Relaxed structures from a DFT study of a free-standing (11-20) film of 10 cation layers cut from wurtzite (P63mc) ZnO; at +2% biaxial strain, bare

They can include metastable forms, forms that only their symmetry keeps from distorting, and reference structures, such as a clean host or a free molecule. Many lattices were held, and may come from another functional. Learned potentials proposed many of the starting structures, and made any amorphous part.

A bulk crystal (ZnO), relaxed in r2SCAN+rVV10 with the lattice of the film's plane held:
{"group": "Cmc2_1", "cell": {"a": 3.157, "b": 5.708, "c": 5.304}, "sites": [["O", "4a", 0, 0.3378, 0.3773], ["Zn", "4a", 0, 0.3358, 0.0027]]}

A film (20 O and 20 Zn atoms), relaxed in r2SCAN+rVV10:
40
Lattice="5.304 0 0 0 5.7076 0 0 0 28.2" pbc="T T F"
O 1.977 1.908 6.996
O 4.629 3.819 6.997
Zn 0.147 2.151 7.238
Zn 2.799 3.576 7.237
Zn 2.66 0.909 8.512
Zn 0.008 4.821 8.512
O 4.646 0.963 8.562
O 1.994 4.766 8.56
O 1.999 1.925 10.133
O 4.651 3.81 10.136
Zn 0.009 1.942 10.175
Zn 2.662 3.793 10.176
O 4.647 0.945 11.737
Zn 2.658 0.954 11.718
Zn 0.007 4.788 11.718
O 1.995 4.795 11.735
Zn 0.011 1.937 13.316
O 1.998 1.942 13.305
Zn 2.664 3.807 13.316
O 4.65 3.8 13.305
O 4.651 0.944 14.893
Zn 2.665 0.952 14.881
Zn 0.013 4.789 14.883
O 2 4.795 14.895
Zn 0.01 1.931 16.481
O 1.998 1.937 16.465
Zn 2.661 3.803 16.48
O 4.65 3.795 16.462
Zn 2.666 0.934 18.023
Zn 0.014 4.79 18.024
O 4.655 0.95 18.062
O 2.003 4.774 18.066
O 1.998 1.908 19.638
O 4.65 3.809 19.636
Zn 0.012 1.958 19.687
Zn 2.664 3.759 19.687
Zn 2.803 0.719 20.961
Zn 0.151 4.995 20.961
O 4.634 0.956 21.201
O 1.982 4.758 21.204
